Relaxed structures: Fm-3m HfN(100) on P63/mmc Hf(10-10)

3 cells of HfN(100) on 2 of Hf(10-10), with [011] along [1-210]; the film is strained by +4.9% and −0.3% in the plane and −0.6% along its normal. The learned potential PET-MAD placed the film on the substrate, for up to three pairs of terminations. DFT then relaxed up to 6 Å on each side of the interface, with the rest of the substrate held and the rest of the film rigid, and the same atoms of each slab alone.

The strained slab of Fm-3m HfN(100) alone (18 Hf and 18 N atoms), relaxed in r2SCAN+rVV10:
36
Lattice="3.1827 0 0 0 10.0441 0 0 0 25.6" pbc="T T F"
N 1.567 0.404 7.185
N 1.567 3.752 7.185
N 1.567 7.1 7.185
Hf 3.158 2.078 7.344
Hf 3.158 5.426 7.344
Hf 3.158 8.774 7.344
N 3.158 2.078 9.421
N 3.158 5.426 9.421
N 3.158 8.774 9.421
Hf 1.567 0.405 9.511
Hf 1.567 3.752 9.511
Hf 1.567 7.101 9.511
N 1.566 0.405 11.74
Hf 3.158 2.079 11.659
N 1.566 3.753 11.74
Hf 3.158 5.427 11.659
N 1.566 7.101 11.74
Hf 3.158 8.775 11.659
Hf 1.566 0.405 13.915
N 3.157 2.079 13.915
Hf 1.566 3.753 13.915
N 3.157 5.427 13.915
Hf 1.566 7.101 13.915
N 3.157 8.775 13.915
N 1.57 0.404 16.179
Hf 3.16 2.078 16.15
N 1.57 3.752 16.179
Hf 3.16 5.426 16.15
N 1.57 7.1 16.179
Hf 3.16 8.774 16.15
Hf 1.571 0.404 18.293
Hf 1.571 3.752 18.293
Hf 1.571 7.1 18.293
N 3.164 2.077 18.469
N 3.164 5.425 18.469
N 3.164 8.773 18.469
